Relaxed structures from a DFT study of these cases:
- an As dangling bond (backed by two Ga and one In) with added H near the interface of Al2O3 on In0.5Ga0.5As(110)
- an As dangling bond (backed by two Ga and one In) near the interface of Al2O3 on In0.5Ga0.5As(110)

They can include metastable forms and reference structures, such as a clean host or a free molecule. Learned potentials proposed many of the starting structures, and made any amorphous part.

A periodic cell (Al60As54Ga30H5In24O90, net moment 1 μB), relaxed in r2SCAN:
263
Lattice="11.849 0 0 0 12.4576 0 0.4713 -0.3127 30.4117" pbc="T T T"
As 1.656 4.135 0.111
As 1.627 8.25 0.157
As 7.351 8.272 0.163
As 1.641 12.453 0.287
As 7.813 4.158 0.423
Ga 3.094 6.205 0.444
Ga 9.063 1.913 0.642
Ga 8.889 6.468 0.657
Ga 8.921 10.041 0.717
Ga 2.776 2.111 0.837
Ga 2.743 10.31 0.782
As 7.715 12.295 0.782
H 8.526 12.308 2.062
In 0.226 4.141 2.328
In 0.272 8.24 2.41
In 6.124 4.181 2.496
As 4.429 6.177 2.534
As 10.443 6.215 2.541
In 6.054 8.225 2.451
In 0.172 12.365 2.47
As 10.494 2.038 2.609
As 4.461 2.133 2.605
As 4.401 10.272 2.586
As 10.441 10.258 2.618
In 5.844 12.408 2.688
As 1.696 4.125 4.548
Ga 9.01 2.016 4.626
As 7.685 4.106 4.604
Ga 3.103 6.18 4.598
Ga 9.049 6.189 4.623
As 1.716 8.241 4.601
As 7.638 8.246 4.565
Ga 9.005 10.309 4.642
As 1.722 12.401 4.604
Ga 3.065 2.049 4.673
Ga 3.072 10.308 4.676
As 7.61 12.402 4.657
In 11.945 4.114 6.628
As 4.476 6.211 6.617
In 0.125 -0.049 6.686
As 4.435 2.038 6.728
As 10.361 2.024 6.702
In 6.059 4.114 6.693
As 10.383 6.215 6.705
In 0.176 8.27 6.737
In 6.066 8.274 6.672
As 4.452 10.342 6.718
As 10.372 10.335 6.699
In 6.04 -0.035 6.759
Ga 3.02 10.251 8.75
As 7.645 -0.032 8.828
Ga 3.045 1.985 8.808
Ga 9.021 2.035 8.803
As 1.608 3.997 8.765
As 7.655 4.11 8.8
H 4.619 4.151 8.781
Ga 3.597 5.406 8.767
Ga 9.037 6.164 8.796
As 1.815 8.13 8.751
As 7.659 8.249 8.762
Ga 9.01 10.336 8.765
As 1.706 12.363 8.771
In 0.185 8.277 10.773
In 6.062 8.281 10.843
As 10.36 10.332 10.827
As 4.463 10.354 10.766
In 11.972 -0.052 10.856
In 6.034 -0.016 10.909
As 4.425 2.045 10.903
As 10.359 2.03 10.898
In 6.044 4.119 10.896
In 11.958 4.104 10.908
As 4.469 6.228 10.909
As 10.391 6.21 10.886
Ga 3.161 10.317 12.845
Ga 8.924 10.339 12.845
As 1.753 -0.086 12.921
Ga 3.088 6.192 12.913
As 1.731 8.277 12.902
As 7.594 -0.018 13.008
Ga 3.116 1.997 13.01
Ga 8.988 2.021 12.982
As 1.763 4.095 12.954
As 7.623 4.104 13.016
Ga 9.006 6.167 12.955
As 7.616 8.23 12.951
In 11.861 -0.115 14.869
In 11.942 8.338 14.948
As 10.258 10.302 14.863
As 4.572 10.397 14.863
As 10.461 2.044 14.987
In 12.041 4.104 15.043
As 4.378 6.17 15.003
As 10.435 6.181 15
In 6.002 8.22 15.04
In 6.014 4.09 15.125
As 4.455 2.007 15.151
In 6.232 -0.005 15.301
Ga 2.612 6.464 16.701
Ga 3.032 10.326 16.738
As 1.616 -0.08 16.924
Ga 8.911 10.265 16.926
Ga 2.807 2.04 17.019
As 7.923 3.836 16.993
Ga 9.02 6.026 17.012
As 7.57 8.064 17.17
As 1.388 8.504 17.151
Ga 9.6 1.771 17.316
As 1.501 4.268 17.325
As 7.808 -0.016 17.43
H 4.004 10.456 17.981
H 7.174 3.984 18.303
O 3.577 6.64 18.342
O 10.326 9.988 18.282
O 10.819 2.822 18.459
O 3.402 1.448 18.902
O 9.975 5.544 18.862
O 10.465 0.489 19.028
O 4.978 4.062 19.141
Al 11.344 4.439 19.098
Al 10.976 11.344 19.2
Al 2.102 0.14 19.29
Al 3.787 5.28 19.41
Al 3.859 7.843 19.592
Al 7.035 8.435 19.617
O 5.159 9.021 19.58
Al 9.735 9.099 19.719
O 8.042 9.867 19.681
O 0.783 11.181 19.731
O 8.759 7.657 19.881
Al 11.169 1.821 19.966
Al 4.021 2.679 19.997
O 6.261 11.56 20.066
O 2.772 4.077 20.24
O 3.192 11.276 20.25
O 1.106 1.359 20.277
Al 8.998 6.023 20.257
Al 4.849 10.609 20.327
O 5.933 2.291 20.415
Al 6.242 4.008 20.396
O 0.706 5.697 20.414
O 2.292 8.363 20.358
O 7.346 5.381 20.542
O 4.519 6.493 20.534
Al 1.876 10.106 20.538
O 10.945 3.602 20.747
O 11.282 8.54 20.661
Al 6.308 0.668 20.764
O 10.063 10.743 20.759
Al 8.093 11.191 20.763
Al 0.781 7.39 20.899
O 8.041 0.518 21.107
O 6.691 7.94 21.393
Al 1.653 4.607 21.501
Al 5.937 6.312 21.616
O 10.666 1.182 21.689
O 3.546 2.141 21.684
Al 1.856 1.779 21.807
O 5.443 4.49 21.923
O 9.823 5.925 21.878
Al 11.169 9.949 21.971
O 5.235 0.404 22.083
O 4.967 10.178 22.102
Al 9.007 1.397 22.232
O 1.178 9.965 22.155
Al 10.208 4.192 22.251
O 7.75 10.477 22.393
O 1.135 3.193 22.535
Al 6.445 9.248 22.547
O 8.74 3.132 22.607
O 2.617 5.436 22.721
O 0.562 7.076 22.712
O 1.413 0.49 22.969
Al 4.817 1.966 23.006
Al 10.621 7.147 23.007
Al 11.465 0.414 23.063
O 5.193 6.586 23.183
O 10.408 8.875 23.174
Al 4.748 11.596 23.24
Al 4.316 5.021 23.345
O 11.024 11.236 23.298
O 8.929 0.428 23.714
O 11.126 4.38 23.734
Al 1.955 9.659 23.717
O 2.883 8.177 23.826
O 6.445 1.956 23.895
Al 1.955 6.616 23.919
Al 7.946 11.376 23.95
Al 7.59 3.292 24.11
O 4.268 3.411 24.057
O 3.2 10.886 24.14
O 4.085 0.726 24.168
O 6.124 8.736 24.183
O 6.247 11.674 24.192
Al 0.463 2.989 24.318
O 11.176 1.551 24.375
Al 4.518 7.647 24.409
Al 2.34 0.559 24.499
O 6.931 4.754 24.645
O 10.12 6.712 24.63
Al 10.704 10.029 24.596
O 3.586 6.024 24.916
O 0.685 9.671 24.91
O 2.057 2.232 24.971
O 8.849 10.258 24.956
Al 9.498 1.267 25.233
Al 5.992 0.652 25.282
O 8.816 2.91 25.349
Al 11.227 5.332 25.274
O 0.898 6.396 25.395
Al 3.688 2.788 25.594
O 12.086 3.837 25.876
Al 6.545 8.514 25.901
O 7.714 0.456 25.963
Al 3.321 11.023 25.979
O 2.048 -0.207 26.051
O 7.516 7.016 26.069
O 4.812 8.179 26.131
Al 9.266 7.034 26.161
O 5.019 1.807 26.345
Al 6.848 5.313 26.277
O 4.928 11.471 26.312
O 10.763 10.324 26.367
Al 3.772 5.609 26.648
O 2.985 3.987 26.752
O 10.186 5.646 26.768
O 2.513 9.707 26.827
Al 0.645 9.949 26.767
Al 8.974 10.101 26.786
O 10.08 1.408 26.883
O 7.127 9.822 26.928
O 5.369 5.43 27.066
Al 1.174 6.822 27.143
Al 8.98 3.052 27.152
Al 1.317 3.67 27.281
O 9.443 8.374 27.288
O 2.892 6.962 27.436
O 7.731 4.315 27.476
Al 3.729 8.566 27.527
O 12.139 8.28 27.579
Al 7.918 0.342 27.73
Al 5.751 10.739 27.701
Al 1.756 0.313 27.84
O 0.939 1.968 27.823
O 0.732 5.28 27.956
O 0.491 11.452 27.962
O 9.07 11.466 27.981
Al 4.964 1.222 28.092
O 3.397 0.563 28.241
Al 11.082 1.851 28.243
O 6.279 -0.117 28.305
O 8.029 1.996 28.267
O 10.4 3.502 28.314
Al 10.847 5.208 28.357
O 4.727 9.589 28.491
Al 10.659 8.255 28.624
Al 10.718 11.48 28.789
Al 6.946 3.333 28.851
O 5.423 2.585 29.034
O 10.506 6.608 29.354
O 10.694 0.706 29.505
O 10.579 9.813 29.491
H 4.625 5.907 29.698

A periodic cell (Al60As54Ga30H5In24O90, charge +1), relaxed in r2SCAN:
263
Lattice="11.849 0 0 0 12.4576 0 0.4713 -0.3127 30.4117" pbc="T T T"
As 1.67 4.129 0.114
As 1.642 8.228 0.154
As 7.354 8.265 0.165
As 1.656 12.426 0.284
As 7.817 4.147 0.419
Ga 3.107 6.191 0.458
Ga 9.073 1.897 0.62
Ga 8.893 6.459 0.643
Ga 8.928 10.039 0.706
Ga 2.782 2.094 0.808
Ga 2.764 10.29 0.763
As 7.723 12.286 0.783
H 8.536 12.301 2.062
In 0.238 4.123 2.318
In 0.266 8.235 2.383
In 6.063 8.217 2.447
In 6.099 4.159 2.455
As 10.455 6.197 2.529
In 0.207 12.341 2.47
As 10.521 2.011 2.588
As 4.466 2.107 2.588
As 4.439 6.172 2.564
As 4.414 10.258 2.583
As 10.447 10.251 2.615
In 5.858 12.392 2.68
As 7.745 4.095 4.521
Ga 9.068 1.98 4.605
Ga 3.087 2.062 4.649
As 1.69 4.111 4.558
Ga 3.041 6.186 4.569
Ga 9.094 6.203 4.618
As 7.664 8.231 4.552
As 1.706 8.258 4.582
Ga 9.019 10.314 4.641
As 1.75 12.406 4.618
Ga 3.086 10.313 4.662
As 7.618 12.394 4.656
In 0.145 -0.053 6.69
As 4.447 1.988 6.744
As 10.38 2.008 6.713
In 6.443 3.661 6.7
In 0.128 4.086 6.666
As 10.395 6.168 6.712
As 4.251 6.383 6.73
In 6.155 8.242 6.686
In 0.118 8.259 6.668
As 4.47 10.268 6.71
As 10.376 10.338 6.7
H 4.861 4.983 6.774
In 6.062 12.347 6.772
As 7.659 -0.054 8.841
As 1.734 -0.043 8.774
Ga 9.073 1.986 8.84
As 1.694 4.098 8.779
Ga 9.067 6.188 8.806
As 7.683 8.239 8.799
As 1.662 8.3 8.787
Ga 3.094 10.332 8.773
Ga 9.033 10.336 8.78
Ga 3.087 2.045 8.853
As 7.722 4.085 8.89
Ga 2.973 6.216 8.864
As 4.453 6.169 10.823
As 4.485 10.321 10.795
In 12.004 -0.062 10.881
In 6.05 -0.042 10.925
As 4.438 2.012 10.92
As 10.392 2.005 10.921
In 6.028 4.082 10.924
In 11.987 4.078 10.909
As 10.391 6.161 10.9
In 6.056 8.235 10.867
In 11.953 8.271 10.901
As 10.357 10.344 10.85
As 1.77 -0.095 12.942
Ga 3.113 6.167 12.892
As 1.763 8.253 12.919
Ga 3.165 10.315 12.871
Ga 8.91 10.359 12.861
As 7.586 -0.011 13.028
Ga 3.112 2.001 13.04
Ga 8.982 2.026 12.992
As 1.768 4.087 12.965
As 7.608 4.108 13.017
Ga 8.997 6.168 12.97
As 7.62 8.229 12.958
In 11.851 -0.117 14.877
As 10.264 10.287 14.86
As 4.579 10.384 14.875
As 10.451 2.041 14.992
As 4.386 6.159 14.99
As 10.431 6.166 15
In 11.941 8.321 14.952
In 6.014 4.083 15.148
In 12.037 4.094 15.055
In 6.007 8.211 15.052
As 4.455 2 15.164
In 6.223 -0.009 15.324
Ga 2.614 6.46 16.695
Ga 3.022 10.319 16.738
As 1.613 -0.084 16.921
Ga 8.912 10.264 16.926
Ga 2.797 2.04 17.025
As 7.929 3.826 16.995
Ga 9.016 6.021 17.019
As 7.573 8.062 17.171
As 1.383 8.493 17.151
Ga 9.608 1.748 17.335
As 1.502 4.267 17.325
As 7.804 -0.024 17.443
H 3.991 10.444 17.981
H 7.149 3.991 18.284
O 3.585 6.637 18.332
O 10.324 9.987 18.28
O 10.824 2.822 18.456
O 3.397 1.446 18.896
O 9.972 5.543 18.856
O 10.465 0.49 19.017
O 4.978 4.059 19.139
Al 11.342 4.441 19.101
Al 10.972 11.343 19.2
Al 2.099 0.136 19.289
Al 3.789 5.279 19.406
Al 3.856 7.841 19.587
Al 7.031 8.436 19.617
O 5.156 9.02 19.577
Al 9.732 9.097 19.718
O 8.04 9.866 19.68
O 0.781 11.179 19.725
O 8.754 7.655 19.872
Al 11.167 1.822 19.965
Al 4.019 2.676 19.993
O 6.258 11.556 20.068
O 2.77 4.077 20.234
O 3.189 11.273 20.247
O 1.103 1.357 20.273
Al 8.992 6.022 20.254
Al 4.846 10.605 20.33
O 5.929 2.289 20.414
Al 6.239 4.005 20.398
O 0.699 5.693 20.41
O 2.287 8.36 20.35
O 7.341 5.379 20.537
O 4.513 6.492 20.532
Al 1.872 10.103 20.535
O 10.937 3.601 20.744
O 11.275 8.537 20.661
Al 6.306 0.665 20.761
O 10.061 10.744 20.757
Al 8.087 11.189 20.764
Al 0.776 7.388 20.895
O 8.038 0.516 21.104
O 6.689 7.938 21.391
Al 1.652 4.606 21.498
Al 5.933 6.312 21.612
O 10.662 1.179 21.684
O 3.543 2.137 21.678
Al 1.853 1.777 21.801
O 5.441 4.488 21.922
O 9.817 5.926 21.873
Al 11.163 9.947 21.971
O 5.235 0.403 22.083
O 4.964 10.175 22.104
Al 9.003 1.397 22.23
Al 10.2 4.193 22.246
O 1.172 9.962 22.151
O 7.747 10.475 22.395
O 1.133 3.192 22.53
Al 6.443 9.244 22.548
O 8.735 3.132 22.606
O 2.614 5.434 22.72
O 0.558 7.074 22.708
O 1.41 0.489 22.963
Al 4.814 1.966 22.999
Al 10.616 7.147 23.002
Al 11.462 0.412 23.058
O 5.189 6.587 23.18
O 10.404 8.875 23.176
Al 4.747 11.594 23.24
Al 4.314 5.021 23.343
O 11.02 11.235 23.3
O 8.923 0.428 23.713
O 11.122 4.379 23.726
Al 1.949 9.657 23.712
O 2.879 8.176 23.828
O 6.442 1.958 23.893
Al 1.951 6.614 23.915
Al 7.942 11.374 23.95
Al 7.587 3.295 24.109
O 4.264 3.409 24.052
O 3.193 10.887 24.134
O 4.084 0.729 24.168
O 6.121 8.734 24.184
O 6.242 11.674 24.2
Al 0.458 2.987 24.307
O 11.171 1.55 24.369
Al 4.515 7.646 24.407
Al 2.339 0.556 24.49
O 10.114 6.709 24.625
Al 10.7 10.029 24.599
O 6.918 4.75 24.652
O 3.586 6.023 24.915
O 0.681 9.673 24.911
O 2.051 2.228 24.971
O 8.846 10.259 24.96
Al 9.497 1.27 25.227
Al 5.996 0.665 25.272
O 8.812 2.911 25.348
Al 11.22 5.331 25.265
O 0.894 6.392 25.392
Al 3.685 2.782 25.586
O 12.076 3.835 25.867
Al 6.541 8.511 25.9
O 2.048 -0.21 26.044
O 7.708 0.461 25.965
Al 3.314 11.011 25.969
O 7.51 7.012 26.072
O 4.808 8.178 26.132
Al 9.26 7.03 26.155
O 5.015 1.802 26.347
Al 6.84 5.31 26.283
O 4.913 11.457 26.324
O 10.759 10.318 26.376
Al 3.773 5.606 26.645
O 2.985 3.983 26.745
O 10.183 5.644 26.765
O 2.508 9.701 26.828
Al 0.643 9.942 26.765
Al 8.967 10.096 26.787
O 10.078 1.407 26.88
O 7.121 9.816 26.935
O 5.365 5.429 27.083
Al 1.174 6.814 27.138
Al 8.973 3.045 27.15
Al 1.314 3.667 27.257
O 9.437 8.367 27.288
O 2.89 6.956 27.44
O 7.723 4.307 27.481
Al 3.725 8.56 27.525
O 12.139 8.272 27.582
Al 7.906 0.335 27.728
Al 5.741 10.728 27.706
Al 1.752 0.32 27.809
O 0.936 1.972 27.82
O 0.733 5.27 27.953
O 0.492 11.457 27.959
O 9.063 11.463 27.983
Al 4.956 1.212 28.09
Al 11.079 1.852 28.236
O 6.27 -0.126 28.31
O 3.38 0.574 28.256
O 8.027 1.987 28.272
O 10.391 3.499 28.319
Al 10.847 5.202 28.348
O 4.718 9.578 28.506
Al 10.656 8.248 28.615
Al 6.938 3.321 28.846
Al 10.716 11.476 28.772
O 5.418 2.569 29.048
O 10.504 6.599 29.355
O 10.692 0.705 29.502
O 10.578 9.808 29.487
H 4.668 5.887 29.744

A periodic cell (Al60As54Ga30H5In24O90, charge +1), relaxed in r2SCAN:
263
Lattice="11.849 0 0 0 12.4576 0 0.4713 -0.3127 30.4117" pbc="T T T"
As 1.687 4.136 0.089
As 1.628 8.233 0.155
As 7.35 8.272 0.153
As 1.642 12.45 0.281
As 7.813 4.152 0.416
Ga 3.107 6.208 0.464
Ga 9.066 1.907 0.616
Ga 8.888 6.466 0.634
Ga 8.929 10.037 0.705
Ga 2.788 2.103 0.823
Ga 2.737 10.304 0.76
As 7.727 12.289 0.784
H 8.535 12.305 2.065
In 0.222 4.137 2.265
In 0.278 8.23 2.4
In 6.05 8.226 2.432
In 6.124 4.175 2.477
As 10.44 6.21 2.529
In 0.176 12.364 2.457
As 10.489 2.036 2.6
As 4.462 2.129 2.61
As 4.438 6.171 2.569
As 4.398 10.265 2.565
As 10.453 10.251 2.614
In 5.837 12.4 2.658
As 1.733 4.125 4.494
Ga 8.973 1.992 4.595
As 7.674 4.111 4.6
Ga 3.139 6.197 4.646
Ga 9.009 6.222 4.582
As 1.749 8.238 4.585
As 7.626 8.27 4.551
Ga 9.022 10.319 4.635
As 1.738 12.394 4.591
As 7.594 12.382 4.636
Ga 3.076 2.028 4.679
Ga 3.095 10.314 4.661
In 11.621 4.104 6.181
In 0.174 -0.061 6.679
As 10.321 1.943 6.694
As 4.465 2.032 6.738
In 6.086 4.097 6.698
As 4.484 6.167 6.71
As 10.323 6.257 6.698
In 6.081 8.248 6.675
In 0.162 8.271 6.656
As 4.48 10.324 6.7
As 10.393 10.338 6.695
In 6.068 -0.049 6.764
H 1.208 4.048 7.673
As 1.737 -0.056 8.783
As 7.669 -0.053 8.83
Ga 9.01 2.031 8.825
As 7.654 4.095 8.802
Ga 9.006 6.17 8.823
Ga 3.178 6.26 8.793
As 1.726 8.261 8.761
As 7.675 8.258 8.762
Ga 3.11 10.326 8.754
Ga 9.044 10.335 8.771
Ga 3.184 1.951 8.857
As 1.924 4.102 9.024
As 4.513 6.183 10.844
As 4.499 10.323 10.784
As 10.383 10.332 10.835
In 6.085 -0.057 10.931
In 12.001 -0.056 10.879
As 4.495 2.007 10.941
As 10.371 2.004 10.894
In 6.084 4.09 10.913
As 10.386 6.188 10.885
In 6.099 8.257 10.863
In 12 8.264 10.87
In 11.931 4.087 10.956
As 1.778 -0.089 12.933
Ga 3.131 6.178 12.884
As 1.778 8.258 12.912
Ga 3.18 10.322 12.857
Ga 8.95 10.353 12.86
As 7.622 -0.021 13.03
Ga 3.131 1.998 13.034
Ga 8.999 2.028 12.994
As 1.784 4.092 12.957
As 7.633 4.111 13.024
Ga 9.016 6.175 12.977
As 7.646 8.237 12.963
In 11.871 -0.112 14.878
As 10.289 10.291 14.865
As 4.594 10.392 14.861
As 10.471 2.045 14.991
As 4.401 6.163 14.985
As 10.454 6.173 15.004
In 6.02 8.217 15.045
In 11.965 8.327 14.954
In 6.029 4.088 15.146
In 12.058 4.098 15.056
As 4.47 2.005 15.161
In 6.241 -0.006 15.315
Ga 2.632 6.465 16.693
Ga 3.05 10.333 16.735
As 1.632 -0.078 16.919
Ga 8.922 10.267 16.922
Ga 2.813 2.045 17.026
As 7.941 3.831 16.995
Ga 9.03 6.025 17.018
As 1.414 8.505 17.149
As 7.583 8.065 17.167
Ga 9.624 1.751 17.334
As 1.518 4.273 17.325
As 7.816 -0.02 17.438
H 4.031 10.472 17.967
H 7.164 3.999 18.284
O 3.599 6.638 18.331
O 10.331 9.99 18.279
O 10.839 2.828 18.455
O 3.406 1.45 18.898
O 9.982 5.548 18.856
O 10.476 0.496 19.012
O 4.987 4.061 19.14
Al 11.353 4.447 19.105
Al 10.978 11.347 19.199
Al 2.107 0.139 19.288
Al 3.797 5.28 19.407
Al 3.862 7.842 19.587
Al 7.037 8.438 19.614
O 5.162 9.021 19.573
Al 9.738 9.1 19.715
O 8.046 9.869 19.676
O 0.786 11.184 19.724
O 8.76 7.657 19.87
Al 11.176 1.827 19.965
Al 4.027 2.679 19.995
O 6.264 11.559 20.065
O 2.777 4.08 20.235
O 3.194 11.273 20.241
O 1.11 1.36 20.272
Al 8.999 6.025 20.252
O 2.292 8.36 20.349
Al 4.851 10.608 20.324
O 5.935 2.291 20.417
Al 6.247 4.007 20.399
O 0.703 5.693 20.407
O 7.348 5.382 20.536
O 4.518 6.494 20.534
Al 1.876 10.104 20.531
O 10.94 3.603 20.744
O 11.282 8.54 20.657
Al 6.31 0.667 20.762
O 10.066 10.748 20.754
Al 8.092 11.191 20.761
Al 0.78 7.389 20.894
O 8.043 0.519 21.102
O 6.694 7.941 21.388
Al 1.659 4.608 21.498
Al 5.939 6.314 21.612
O 10.666 1.181 21.681
O 3.548 2.141 21.679
Al 1.858 1.78 21.802
O 5.448 4.492 21.923
O 9.822 5.928 21.872
Al 11.169 9.951 21.969
O 5.236 0.403 22.081
O 1.177 9.965 22.149
O 4.968 10.176 22.098
Al 9.007 1.399 22.228
Al 10.204 4.195 22.247
O 7.751 10.477 22.391
O 1.137 3.195 22.529
Al 6.447 9.248 22.544
O 8.738 3.134 22.605
O 2.62 5.437 22.719
O 0.562 7.075 22.706
O 1.414 0.492 22.963
Al 4.818 1.967 23
Al 10.621 7.149 23
Al 11.466 0.415 23.057
O 5.195 6.59 23.179
O 10.409 8.878 23.172
Al 4.75 11.594 23.236
Al 4.321 5.024 23.343
O 11.024 11.238 23.297
O 8.928 0.43 23.711
O 11.125 4.382 23.727
Al 1.953 9.66 23.711
O 2.882 8.178 23.825
O 6.444 1.958 23.893
Al 1.956 6.617 23.914
Al 7.945 11.376 23.947
Al 7.588 3.295 24.108
O 4.268 3.411 24.052
O 3.199 10.888 24.133
O 4.087 0.729 24.167
O 6.125 8.737 24.18
O 6.246 11.674 24.194
Al 0.462 2.99 24.308
O 11.175 1.553 24.368
Al 4.519 7.65 24.404
Al 2.342 0.561 24.491
O 10.119 6.713 24.623
Al 10.704 10.032 24.595
O 6.919 4.751 24.651
O 3.591 6.026 24.914
O 0.684 9.675 24.908
O 2.055 2.233 24.97
O 8.849 10.261 24.956
Al 9.499 1.271 25.226
Al 5.994 0.659 25.274
O 8.814 2.913 25.347
Al 11.224 5.334 25.265
O 0.898 6.396 25.39
Al 3.689 2.787 25.587
O 12.08 3.838 25.868
Al 6.545 8.515 25.897
O 2.049 -0.207 26.043
O 7.71 0.46 25.962
Al 3.319 11.018 25.969
O 7.513 7.015 26.068
O 4.812 8.181 26.129
Al 9.263 7.034 26.153
O 5.017 1.806 26.346
Al 6.842 5.314 26.281
O 4.921 11.466 26.318
O 10.763 10.322 26.371
Al 3.776 5.61 26.644
O 2.988 3.988 26.745
O 10.184 5.647 26.762
O 2.512 9.706 26.825
Al 0.646 9.947 26.762
Al 8.971 10.1 26.784
O 10.079 1.409 26.879
O 7.124 9.82 26.931
Al 8.975 3.049 27.149
O 5.368 5.434 27.083
Al 1.177 6.819 27.136
Al 1.318 3.671 27.261
O 9.441 8.371 27.285
O 2.893 6.961 27.438
O 7.724 4.31 27.478
Al 3.729 8.565 27.521
O 12.142 8.277 27.579
Al 7.91 0.339 27.726
Al 5.745 10.733 27.702
Al 1.754 0.321 27.813
O 0.939 1.974 27.818
O 0.733 5.276 27.951
O 0.493 11.459 27.959
O 9.066 11.466 27.981
Al 4.958 1.214 28.089
Al 11.081 1.854 28.234
O 6.274 -0.123 28.309
O 3.386 0.567 28.251
O 8.027 1.992 28.269
O 10.394 3.502 28.316
Al 10.847 5.206 28.345
O 4.721 9.584 28.5
Al 10.659 8.253 28.613
Al 6.937 3.326 28.843
Al 10.717 11.48 28.774
O 5.418 2.572 29.046
O 10.504 6.604 29.351
O 10.692 0.71 29.501
O 10.58 9.812 29.487
H 4.672 5.909 29.752
